Relaxed surfaces of LiIn5O8 (F-43m)

Miller indices refer to the conventional cell with roughly a = 9.2 Å. A slab's termination, or an adsorbate's site, needn't be the most stable one. Unless it was free, the lattice is the bulk crystal's, which may come from another functional.

A (100) slab (30 In, 6 Li and 48 O atoms), relaxed in r2SCAN with the first 30 atoms held:
84
Lattice="6.388 0 0 0 12.776 0 0 0 27.891" pbc="T T F"
Li 3.194 3.194 11.687
Li 3.194 9.582 11.687
O 0 1.482 12.735
O 0 4.906 12.735
O 0 7.87 12.735
O 0 11.294 12.735
In 1.639 0 12.846
In 4.749 0 12.846
In 1.639 6.388 12.846
In 4.749 6.388 12.846
O 3.194 1.494 12.889
O 3.194 4.894 12.889
O 3.194 7.882 12.889
O 3.194 11.282 12.889
In 0 3.194 13.946
In 0 9.582 13.946
O 1.7 0 15.002
O 4.688 0 15.002
In 3.194 1.555 15.045
In 3.194 4.833 15.045
O 1.7 6.388 15.002
O 4.688 6.388 15.002
In 3.194 7.943 15.045
In 3.194 11.221 15.045
O 1.712 3.194 15.156
O 4.676 3.194 15.156
O 1.712 9.582 15.156
O 4.676 9.582 15.156
Li 0 0 16.204
Li 0 6.388 16.204
Li 0 0 7.717
O 3.194 1.722 8.213
O 3.194 4.618 8.239
O 3.194 8.158 8.241
O 3.194 11.055 8.213
O 0 1.706 8.341
O 0 11.07 8.339
In 1.633 3.183 8.414
In 4.755 3.183 8.414
O 0 4.51 8.359
O 0 8.267 8.357
In 1.634 9.593 8.413
In 4.754 9.593 8.413
In 3.194 6.387 9.325
In 3.194 0.001 9.4
O 1.489 3.178 10.544
O 4.899 3.178 10.544
In 0 4.76 10.517
In 0 8.015 10.513
O 1.488 9.597 10.544
O 4.9 9.597 10.544
O 1.468 -0.001 10.615
O 4.92 -0.001 10.615
In 0 1.65 10.562
O 1.481 6.389 10.608
O 4.907 6.389 10.608
In 0 11.126 10.559
O 0 1.685 17.34
O 3.194 1.719 17.252
O 0 4.702 17.34
O 3.194 4.667 17.254
O 3.194 8.108 17.313
In 1.56 9.582 17.337
In 4.828 9.582 17.337
O 3.194 11.058 17.312
In 1.55 3.194 17.364
In 4.838 3.194 17.364
O 0 8.116 17.359
O 0 11.048 17.359
In 3.194 0.066 18.54
In 3.194 6.322 18.538
In 0 1.586 19.49
O 1.398 3.193 19.511
O 4.99 3.193 19.511
In 0 4.801 19.491
In 0 7.93 19.471
In 0 11.233 19.471
O 1.42 9.582 19.578
O 4.968 9.582 19.578
O 1.448 6.403 19.67
O 4.94 6.403 19.67
O 1.448 12.761 19.67
O 4.94 12.761 19.67
Li 3.194 9.58 20.122

A (100) slab (30 In, 6 Li and 48 O atoms), relaxed in r2SCAN:
84
Lattice="9.034 0 0 0 9.034 0 0 0 27.891" pbc="T T F"
O 1.325 1.327 8.094
O 3.485 3.342 8.116
O 5.726 5.581 8.111
O 7.74 7.743 8.088
In 3.355 1.152 8.306
In 1.226 3.32 8.286
O 1.009 5.354 8.338
In 7.917 5.713 8.297
In 5.746 7.84 8.278
O 3.713 8.06 8.339
O 5.493 1.246 8.396
In 5.598 3.47 8.447
O 7.823 3.575 8.396
Li 3.618 5.439 8.586
Li 0.022 0.02 9.222
O 3.512 1.055 10.511
O 1.134 3.436 10.491
O 8.014 5.559 10.503
In 1.167 5.693 10.502
O 3.308 5.757 10.505
In 3.382 7.899 10.504
O 5.635 7.935 10.482
In 5.75 1.059 10.577
O 7.903 1.172 10.615
O 5.818 3.248 10.57
In 8.008 3.325 10.579
O 1.222 7.853 10.563
In 2.32 2.244 11.718
In 6.829 6.753 11.705
O 5.772 1.199 12.722
O 7.862 3.304 12.723
O 1.255 5.71 12.677
In 3.401 5.654 12.692
O 3.366 7.806 12.677
In 1.211 7.871 12.724
In 7.939 1.143 12.764
In 5.715 3.34 12.764
O 1.099 1.036 12.902
O 3.534 3.47 12.89
O 5.594 5.53 12.86
O 8.041 7.978 12.881
Li 0.06 4.506 13.916
Li 4.551 9.023 13.916
O 3.534 5.543 14.941
O 1.099 7.977 14.929
O 8.041 1.035 14.95
O 5.594 3.483 14.972
In 1.211 1.142 15.107
In 3.401 3.359 15.139
In 5.715 5.673 15.067
O 7.862 5.709 15.108
O 5.772 7.814 15.109
In 7.939 7.87 15.067
O 3.366 1.207 15.154
O 1.255 3.303 15.155
In 6.829 2.259 16.126
In 2.32 6.769 16.114
O 7.903 7.841 17.216
In 3.382 1.114 17.327
O 5.635 1.078 17.349
O 1.222 1.16 17.269
In 1.167 3.32 17.329
O 3.308 3.256 17.326
O 8.014 3.454 17.329
O 1.134 5.576 17.341
In 8.008 5.687 17.252
O 5.818 5.765 17.261
O 3.512 7.958 17.32
In 5.75 7.954 17.254
Li 0.022 8.993 18.609
Li 3.618 3.574 19.245
O 7.823 5.438 19.435
In 5.598 5.543 19.385
O 5.493 7.767 19.436
O 3.713 0.953 19.493
In 7.917 3.3 19.535
O 1.009 3.659 19.494
In 1.226 5.693 19.545
In 3.355 7.861 19.526
In 5.746 1.173 19.553
O 7.74 1.27 19.743
O 5.726 3.431 19.72
O 3.485 5.67 19.715
O 1.325 7.686 19.737

A (100) slab (15 In, 3 Li and 24 O atoms), relaxed in r2SCAN with the first 14 atoms held:
42
Lattice="6.388 0 0 0 6.388 0 0 0 26.8432" pbc="T T F"
Li 3.194 3.194 11.687
O 1.482 0 12.735
O 4.906 0 12.735
In 0 1.639 12.846
In 0 4.749 12.846
O 1.494 3.194 12.889
O 4.894 3.194 12.889
In 3.194 0 13.946
O 0 1.7 15.002
In 1.555 3.194 15.045
In 4.833 3.194 15.045
O 0 4.688 15.002
O 3.194 1.712 15.156
O 3.194 4.676 15.156
Li 0 0 7.8
O 1.733 3.194 8.174
O 4.655 3.194 8.174
O 1.775 0 8.291
O 4.613 0 8.291
In 3.194 1.64 8.381
In 3.194 4.748 8.381
In 0 3.194 9.374
O 3.194 1.482 10.487
O 3.194 4.906 10.487
In 1.648 0 10.576
In 4.74 0 10.576
O 0 1.451 10.553
O 0 4.937 10.553
Li 0 0 16.259
O 1.706 3.194 17.244
O 4.682 3.194 17.244
O 1.708 0 17.321
O 4.68 0 17.321
In 3.194 1.562 17.386
In 3.194 4.826 17.386
In 0 3.194 18.562
In 1.565 0 19.485
In 4.823 0 19.485
O 3.194 1.38 19.521
O 3.194 5.008 19.521
O 0 1.433 19.636
O 0 4.955 19.636

A (310) slab (40 In, 8 Li and 64 O atoms), relaxed in r2SCAN:
112
Lattice="9.034 0 0 0 14.284 0 0 0 25.8594" pbc="T T F"
O 1.394 1.661 7.228
O 5.353 1.64 7.331
In 3.395 1.841 7.444
O 3.108 3.936 7.652
O 7.917 10.859 7.737
In 1.009 3.568 7.935
Li 5.98 3.362 8.019
O 2.9 10.803 7.963
O 7.941 3.82 8.11
In 0.825 10.899 8.1
Li 0.33 0.269 8.208
O 5.605 5.899 8.487
O 5.426 12.899 8.6
In 7.857 5.801 8.739
O 1.089 5.547 8.766
In 3.524 5.586 8.805
In 3.364 12.781 8.803
O 1.224 12.916 8.784
In 5.747 0.648 9.17
O 7.779 7.751 9.241
O 3.411 0.645 9.297
In 6.737 11.452 9.266
O 7.908 0.758 9.416
In 5.742 7.825 9.382
O 3.576 7.733 9.473
In 3.21 9.889 9.899
O 5.773 2.702 9.989
O 5.462 9.879 9.99
In 7.884 2.814 10.128
O 1.036 2.944 10.08
O 1.083 10.088 10.077
Li 8.983 8.542 10.73
O 3.264 11.944 10.741
In 2.205 1.379 10.837
O 7.897 4.957 10.775
In 1.03 5.048 10.877
O 3.222 5.128 10.861
In 1.143 12.128 10.85
O 7.956 12.189 10.877
O 5.69 0.073 11.329
In 7.828 0.02 11.458
O 5.522 7.252 11.504
O 1.13 7.055 11.638
In 3.286 7.17 11.621
O 0.997 14.168 11.643
In 5.589 2.088 12.041
O 3.402 9.264 12.047
O 7.766 2.068 12.138
In 5.597 9.359 12.173
Li 4.481 12.851 12.171
O 3.418 2.212 12.313
In 6.69 5.716 12.284
O 7.759 9.363 12.266
O 5.473 4.155 12.909
In 3.299 4.305 12.937
O 1.164 4.358 12.905
In 7.816 11.407 12.923
O 0.956 11.557 12.95
O 5.681 11.355 12.955
O 7.935 13.501 13.546
O 3.242 6.35 13.593
In 2.173 9.996 13.575
Li 8.998 2.861 13.688
In 1.08 6.353 13.687
O 3.249 13.644 13.721
O 7.919 6.448 13.812
In 1.072 13.625 13.818
O 5.514 1.544 14.217
In 7.803 8.542 14.238
O 5.647 8.658 14.221
In 3.311 1.409 14.401
O 1.005 8.461 14.356
O 1.173 1.356 14.53
In 6.722 0.049 15.022
O 3.439 3.523 14.982
In 5.66 3.585 15.009
O 7.739 10.585 14.999
In 5.547 10.665 14.982
O 7.781 3.769 15.119
Li 4.466 7.17 15.129
O 3.38 10.756 15.084
In 3.367 12.898 15.732
O 5.6 5.624 15.783
O 5.553 12.768 15.78
O 0.945 5.834 15.87
O 1.256 13.01 15.871
In 7.727 5.823 15.96
O 3.391 0.67 16.444
O 8.093 7.979 16.386
In 1.225 7.888 16.477
O 7.928 0.783 16.563
In 2.22 4.261 16.594
O 3.262 7.962 16.618
In 1.23 0.78 16.69
O 5.741 2.797 17.075
In 7.881 2.931 17.057
In 3.34 9.911 17.12
In 8.041 10.126 17.054
O 5.606 10.166 17.093
O 0.909 2.813 17.259
O 1.088 9.813 17.372
Li 4.847 1.159 17.652
O 3.424 11.892 17.749
In 5.342 4.813 17.76
Li 1.463 12.351 17.84
O 7.417 4.909 17.896
In 5.526 12.145 17.924
O 3.4 4.853 18.123
O 7.625 11.776 18.208
In 7.912 13.872 18.415
O 0.836 14.072 18.528
O 5.911 14.051 18.632

A (110) slab (20 In, 4 Li and 32 O atoms), relaxed in r2SCAN:
56
Lattice="6.388 0 0 0 9.034 0 0 0 27.3465" pbc="T T F"
O 0 5.516 7.237
O 0 1.501 7.434
In 0 3.572 7.562
In 0 6.787 8.818
O 1.641 8.062 8.88
O 4.747 8.062 8.88
In 1.481 1.094 8.983
In 4.907 1.094 8.983
O 1.56 3.241 9.012
O 4.828 3.241 9.012
Li 3.194 4.239 9.278
O 3.194 1.056 10.314
In 3.194 7.796 10.337
O 0 1.219 10.497
In 0 3.344 10.572
O 0 5.529 10.601
O 3.194 5.655 10.562
O 1.721 7.833 11.986
O 4.667 7.833 11.986
In 3.194 2.249 12.069
O 1.498 3.477 12.148
O 4.89 3.477 12.148
In 1.634 5.695 12.07
In 4.754 5.695 12.07
Li 0 8.998 12.081
In 3.194 7.915 13.534
O 0 5.578 13.569
O 3.194 5.749 13.55
O 3.194 1.061 13.778
O 0 1.232 13.796
In 0 3.398 13.812
O 1.696 7.994 15.199
O 4.692 7.994 15.199
In 1.56 1.178 15.277
In 4.828 1.178 15.277
Li 3.194 4.481 15.265
In 0 6.766 15.277
O 1.473 3.316 15.361
O 4.915 3.316 15.361
O 3.194 1.012 16.745
O 0 1.138 16.784
O 3.194 5.736 16.85
In 3.194 7.861 16.774
In 0 3.279 17.01
O 0 5.573 17.032
Li 0 8.756 18.068
O 1.634 7.758 18.334
O 4.754 7.758 18.334
In 1.713 5.611 18.364
In 4.675 5.611 18.364
In 3.194 2.27 18.528
O 1.553 3.545 18.466
O 4.835 3.545 18.466
In 3.194 8.089 19.785
O 3.194 6.018 19.912
O 3.194 0.999 20.109

A (311) slab (20 In, 4 Li and 32 O atoms), relaxed in r2SCAN with the first 20 atoms held:
56
Lattice="6.388 0 0 -3.194 10.5933 0 0 0 25.8966" pbc="T T F"
In 3.194 0.913 11.22
O 1.712 2.442 11.819
O 4.676 2.442 11.819
O 0 7.829 11.87
O 3.194 7.774 12.015
Li 0 5.778 12.233
In -1.555 9.161 12.547
In 1.555 9.161 12.547
In 3.194 3.877 12.618
In 0 1.926 12.914
O 0 10.531 13.144
O 1.7 5.266 13.32
O 4.688 5.266 13.32
O 3.194 10.454 13.279
In 3.194 6.691 13.944
O -1.712 8.22 14.543
O 1.712 8.22 14.543
O 3.194 3.013 14.594
O 0 2.959 14.739
Li 3.194 0.963 14.957
In 0 3.029 7.279
O 1.439 4.358 7.79
O 4.949 4.358 7.79
In 0 5.807 8.597
O 0 1.947 9.004
O -1.447 7.27 9.078
O 1.447 7.27 9.078
O 3.194 2.06 9.406
Li 0 0.121 9.829
In 1.624 3.363 9.813
In 4.764 3.363 9.813
In 0 8.61 9.908
In 3.194 6.804 10.137
O 0 4.629 10.371
O 3.194 4.743 10.515
O -1.485 10.045 10.549
O 1.485 10.045 10.549
In 1.59 4.358 15.33
In 4.798 4.358 15.33
In 3.194 9.688 15.332
In 0 7.651 15.633
O 0 5.657 15.909
O 3.194 5.72 15.852
O 1.529 0.455 16.084
O 4.859 0.455 16.084
In 0 1.912 16.809
O 1.538 3.288 17.211
O 4.85 3.288 17.211
Li 3.194 6.828 17.26
O 3.194 8.664 17.296
In 3.194 2.209 17.506
O 0 8.618 17.478
In -1.584 9.965 17.961
In 1.584 9.965 17.961
O 0 0.573 18.573
O 3.194 0.561 18.717
